Relaxed structures: amorphous Al80Hf20 oxynitride with 37% N

A learned potential made each cell by melting and quenching, and DFT then relaxed it at 0 K.

A cell of the glass, with its volume free (Al33Hf9N21O36), relaxed in r2SCAN+rVV10:
99
Lattice="10.3729 0 0 0 10.3729 0 0 0 10.3729" pbc="T T T"
O 7.684 7.553 0.043
O 7.647 0.213 0.185
O 9.79 9.283 0.329
Al 2.698 0.985 0.441
N 2.934 2.831 0.543
N 0.222 4.203 0.481
Hf 3.93 8.511 0.506
Al 9.444 0.707 0.641
Al 5.7 0.575 0.792
O 10.326 6.72 0.824
O 0.982 0.911 0.932
Al 9.073 7.867 1.151
O 5.032 4.089 1.339
N 3.952 0.182 1.527
O 8.177 3.507 1.574
Al 6.706 4.583 1.75
Al 0.295 5.289 1.892
O 6.467 1.327 2.221
O 2.016 5.435 2.236
Hf 3.167 3.734 2.405
O 6.592 6.26 2.354
N 9.281 0.943 2.502
N 3.745 8.02 2.563
Al 0.787 1.227 2.696
Al 7.988 2.318 2.885
O 9.191 8.192 2.889
Al 3.373 9.819 3.085
Al 2.683 6.667 3.317
O 9.732 5.64 3.372
O 1.635 10.156 3.466
N 1.758 2.599 3.583
Hf 5.547 7.392 3.559
O 6.6 9.032 3.646
Al 5.586 1.21 3.725
O 4.53 2.74 3.697
O 4.035 5.525 3.739
N 6.987 3.832 3.776
Hf 8.436 9.924 3.785
Al 8.637 4.567 4.232
O 9.396 2.936 4.283
Al 10.027 7.291 4.275
N 4.16 0.371 4.498
O 7.227 1.201 4.575
N 1.474 7.191 4.603
Al 3.146 2.011 4.853
Hf 5.276 4.327 4.865
N 9.8 9.704 5.224
Al 1.195 10.061 5.204
Al 0.561 2.781 5.309
O 4.292 8.01 5.266
O 6.097 6.297 5.384
O 1.691 1.341 5.865
O 3.55 3.478 5.852
N 9.072 7.112 5.893
Hf 7.851 2.598 6.008
Al 2.641 7.51 5.955
N 8.505 4.631 6.09
Al 4.194 9.803 6.065
O 1.148 4.249 6.213
O 2.388 9.284 6.325
Al 7.572 6.152 6.39
O 6.021 3.454 6.495
O 9.727 2.22 6.671
Al 5.125 7.192 6.816
Hf 10.202 5.558 7.014
N 3.502 6.309 7.129
Hf 9.467 8.81 7.102
Al 2.83 4.424 7.218
N 4.078 0.941 7.293
O 5.005 8.882 7.405
O 7.036 1.579 7.576
Al 5.221 2.36 7.731
Al 2.225 0.716 7.751
O 6.581 6.57 7.827
N 0.426 10.261 8.013
O 7.871 9.284 8.055
Al 10.19 1.625 8.24
N 0.24 7.382 8.271
O 4.233 3.758 8.467
O 1.485 2.221 8.568
Al 4.615 10.145 8.643
O 9.373 5 8.743
N 1.881 5.011 8.823
Al 3.249 6.258 8.998
Al 7.379 1.514 9.283
N 2.856 10.069 9.433
Hf 0.988 8.908 9.454
N 9.084 2.072 9.631
Al 6.544 6.32 9.62
N 5.598 1.823 9.724
Al 0.375 5.834 9.655
Al 7.283 9.088 9.651
Al 1.585 3.489 9.85
O 4.785 6.619 9.903
O 2.403 7.476 10.014
N 5.55 9.369 10.041
Al 4.586 3.29 10.181
Al 8.857 3.87 10.255
O 7.176 4.825 10.253

A cell of the glass, with its volume free (Al36Hf8N22O37), relaxed in r2SCAN+rVV10:
103
Lattice="10.3702 0 0 0 10.3702 0 0 0 10.3702" pbc="T T T"
Al 9.547 1.566 0.067
O 5.729 5.745 0.145
Al 8.085 9.471 0.139
Al 2.389 1.765 0.321
Al 2.467 6.343 0.437
Al 0.897 9.481 0.515
O 1.8 3.404 0.703
O 9.276 4.677 0.786
Al 4.898 9.732 0.778
Al 7.902 3.584 1.034
Hf 7.013 7.04 0.998
O 0.939 5.799 1.238
N 5.933 0.872 1.315
Al 5.152 5.136 1.704
O 3.45 5.697 1.701
N 8.814 2.076 1.756
O 9 7.018 1.804
O 4.519 3.52 1.934
O 8.207 9.492 1.921
N 3.031 1.323 1.974
O 6.84 4.451 2.09
O 4.133 9.111 2.283
Al 4.75 1.841 2.363
N 0.958 9.458 2.363
Hf 2.595 3.889 2.569
Al 9.968 5.592 2.594
N 5.861 6.646 2.787
Al 2.63 10.099 2.839
Hf 7.37 0.707 2.945
O 0.478 3.979 3.2
Al 9.716 2.574 3.322
Hf 9.769 8.712 3.368
Al 4.667 7.899 3.476
Al 6.838 5.296 3.739
O 8.606 5.01 3.797
N 5.617 1.418 4.023
N 0.058 6.858 4.013
O 2.564 5.236 4.229
O 8.146 2.242 4.319
O 3.096 7.792 4.329
N 3.193 2.969 4.401
O 8.024 9.627 4.394
O 2.819 0.151 4.63
N 0.253 1.789 4.707
Al 1.742 6.712 4.799
Al 4.009 1.447 4.953
O 5.361 8.627 4.974
N 5.929 4.322 5.063
Al 6.549 2.57 5.224
Al 3.982 4.585 5.287
O 0.435 9.262 5.341
Al 1.225 0.469 5.407
Hf 1.434 3.568 5.411
Hf 9.278 5.845 5.523
Al 7.043 8.641 5.547
N 7.457 6.796 5.745
Al 9.128 1.999 5.924
O 0.855 5.49 6.04
O 4.454 6.226 5.979
Al 3.926 7.93 6.002
O 9.81 3.632 6.325
Al 6.071 5.666 6.492
O 2.108 7.346 6.589
O 4.358 1.706 6.694
N 7.404 2.12 6.875
N 2.796 4.163 6.895
Al 0.66 8.441 6.897
O 1.769 1.271 6.993
O 9.617 0.723 7.169
O 9.668 7.381 7.209
N 7.341 9.13 7.349
N 4.171 8.848 7.589
O 8.135 4.936 7.696
Al 2.023 5.693 7.659
Al 7.915 7.288 7.734
Al 7.908 0.474 7.752
Al 3.993 3.169 7.802
N 5.421 4.322 7.921
Hf 3.522 0.374 8.048
Al 9.753 4.25 8.007
O 6.089 6.912 8.016
Al 7.046 3.529 8.11
O 1.585 9.332 8.117
Al 0.519 1.265 8.312
Al 5.841 8.909 8.423
O 5.559 0.469 8.8
N 0.554 5.424 8.887
Al 5.005 5.816 8.919
Al 2.873 8.261 8.928
N 10.059 2.838 9.127
N 3.253 6.385 9.092
O 3.396 2.154 9.208
N 8.157 0.642 9.607
O 8.157 6.906 9.555
O 7.03 3.08 9.897
Al 6.509 1.357 10.014
O 3.501 9.685 10.003
N 0.894 0.781 10.126
Hf 10.02 6.837 10.232
O 9.724 8.843 10.216
Al 0.445 4.15 10.291
O 1.644 7.896 10.362
N 6.295 8.684 10.368

A cell of the glass, with its volume free (Al33Hf9N21O36), relaxed in r2SCAN+rVV10:
99
Lattice="10.3636 0 0 0 10.3636 0 0 0 10.3636" pbc="T T T"
N 9.401 5.311 0.076
O 9.172 8.032 0.139
Al 8.406 3.753 0.403
Al 3.288 2.352 0.543
Al 2.874 7.569 0.617
Hf 10.266 1.043 0.731
O 4.603 7.428 0.829
N 1.845 1.334 0.9
Al 5.91 1.062 0.962
N 7.444 0.062 1.059
O 4.205 0.823 1.1
O 3.321 4.149 1.181
O 7.075 7.331 1.205
O 2.324 9.145 1.217
N 1.704 6.494 1.418
Al 6.126 4.335 1.505
Al 8.267 8.709 1.578
Al 10.328 5.612 1.719
O 5.705 2.646 1.849
O 7.841 4.256 2.103
N 9.773 9.834 2.067
O 9.309 2.083 2.321
Hf 0.66 8.253 2.363
Al 2.365 5.036 2.482
N 0.761 4.25 2.594
Hf 2.863 0.211 2.677
N 9.501 6.996 2.737
Hf 5.616 7.409 2.664
Al 8.366 0.643 2.841
O 5.467 5.373 2.773
N 4.386 8.976 3.233
Al 0.163 2.838 3.47
O 7.254 8.46 3.5
O 6.708 0.9 3.61
Al 5.416 2.325 3.595
N 1.451 1.488 3.871
Al 7.868 4.164 3.851
O 4.181 1.1 4.024
O 3.891 3.508 3.968
O 2.836 5.951 4.022
N 1.641 9.063 3.967
Al 8.537 7.329 4.244
O 9.17 0.413 4.475
Al 0.575 0.074 4.626
N 6.436 3.399 4.68
O 9.301 3.491 4.667
Hf 5.666 9.86 4.661
Al 2.752 2.385 4.8
O 5.15 6.97 4.786
Hf 3.243 7.997 4.832
O 8 5.708 4.865
Hf 4.966 4.941 4.984
Al 1.985 5.446 5.525
O 1.632 3.676 5.577
O 0.244 5.898 5.628
O 9.356 8.246 5.57
Al 9.297 4.81 5.856
O 4.062 9.452 5.963
O 6.917 9.011 6.13
Al 6.662 2.53 6.329
Hf 8.583 10.188 6.33
O 5.721 1.004 6.422
O 3.161 1.795 6.448
O 3.553 4.896 6.446
Al 0.352 7.49 6.411
N 2.186 7.244 6.466
O 0.398 10.251 6.457
O 8.291 1.835 6.88
Al 4.138 0.418 7.115
N 6.089 3.859 7.404
Hf 2.468 3.434 7.523
N 9.027 4.565 7.683
Al 1.155 0.609 7.876
O 0.716 2.331 7.873
Al 6.823 8.529 7.875
Al 9.33 2.744 8.059
O 10.182 7.315 8.126
Al 2.6 6.803 8.184
Al 7.19 5.016 8.273
O 2.87 0.295 8.407
N 8.206 9.706 8.375
O 5.272 8.821 8.615
N 1.688 5.153 8.66
N 7.022 6.823 8.729
Al 10.253 5.55 8.791
Al 5.573 3.161 9.028
Al 9.688 8.799 9.049
O 4.05 6.116 9.097
N 3.72 3.122 9.24
O 2.482 8.145 9.353
N 0.458 10.161 9.382
Al 5.318 7.308 9.531
Al 7.731 0.693 9.603
O 6.124 1.515 9.559
N 8.911 2.207 9.796
Al 3.1 4.798 9.879
Al 2.218 9.928 9.939
N 6.668 4.33 10.097
Al 8.073 6.633 10.301

A cell of the glass, with its volume free (Al34Hf9N22O36), relaxed in r2SCAN+rVV10:
101
Lattice="10.4039 0 0 0 10.4039 0 0 0 10.4039" pbc="T T T"
Al 4.073 2.142 0.029
Hf 5.591 7.923 0.041
Al 0.995 0.039 0.237
O 4.704 3.905 0.326
Al 8.2 5.865 0.379
O 4.064 6.511 0.528
Al 8.603 9.099 0.644
N 1.376 6.175 0.667
O 5.785 1.628 0.759
N 1.983 8.978 0.831
O 8.394 2.366 1.149
O 6.856 6.845 1.214
O 3.28 1.179 1.433
Al 1.915 2.5 1.486
O 0.522 3.658 1.546
Hf 6.527 3.266 1.574
O 4.78 8.991 1.714
Al 4.072 5.215 1.767
O 0.8 1.018 1.887
Al 3.233 9.84 1.885
O 8.653 5.263 2.046
Hf 1.111 7.496 2.217
O 9.685 8.188 2.15
O 8.057 9.975 2.289
O 3.063 3.75 2.425
O 5.697 4.877 2.534
Hf 8.871 1.409 2.817
Al 10.135 4.56 2.853
Al 7.108 5.987 2.863
O 3.606 6.51 3.112
Al 8.445 8.571 3.394
N 2.405 9.286 3.547
Al 1.26 0.349 3.578
N 7.135 2.38 3.569
N 0.81 5.885 3.588
Hf 4.996 8.206 3.609
N 6.881 7.596 3.789
N 9.696 3.194 4.019
Al 3.145 3.186 4.07
O 5.525 10.117 4.323
N 9.962 0.447 4.371
O 7.676 5.26 4.407
Al 2.533 5.982 4.434
Al 5.929 1.435 4.479
N 1.957 1.833 4.505
Al 8.053 3.608 4.712
O 4.446 2.28 4.819
N 9.266 8.07 4.975
Al 0.222 2.077 5.142
Al 0.087 6.702 5.106
O 3.223 4.538 5.237
O 4.191 7.926 5.432
Al 2.582 8.834 5.489
N 1.801 7.051 5.736
Al 9.822 9.634 5.728
Hf 7.645 6.787 5.847
Al 3.173 1.427 5.884
Al 5.498 9.986 6.143
O 6.309 1.236 6.244
O 9.625 5.582 6.186
O 1.133 9.581 6.24
O 5.931 5.892 6.355
O 8.035 3.486 6.523
N 3.69 10.224 6.541
N 6.475 8.641 6.835
N 0.09 2.276 6.958
Al 3.847 4.178 6.959
Al 9.858 4.055 7.071
O 2.941 2.629 7.193
Hf 4.945 7.283 7.324
Al 6.729 2.577 7.351
Al 1.711 6.254 7.354
N 9.293 9.944 7.515
O 8.444 7.289 7.738
O 3.394 5.732 7.755
O 5.381 3.705 7.866
O 0.987 4.699 7.907
Al 0.669 9.416 7.964
Al 9.322 1.284 8.136
Al 7.794 8.939 8.092
Al 1.55 2.189 8.365
Al 3.509 10.202 8.405
N 0.967 7.594 8.451
N 7.588 1.771 8.753
N 1.712 0.301 8.866
Al 9.711 6.897 8.865
O 5.871 6.429 9.016
N 4.086 8.512 8.953
O 4.651 0.967 9.132
O 10.07 2.606 9.355
Al 5.7 4.703 9.391
O 9.467 5.224 9.474
Al 6.385 0.705 9.74
N 7.048 9.383 9.83
Al 8.431 2.98 9.909
Hf 2.515 7.519 9.946
N 2.306 2.863 10.027
Hf 0.897 4.452 10.115
N 7.237 4.313 10.276
O 8.912 7.476 10.298
O 9.747 10.172 10.282
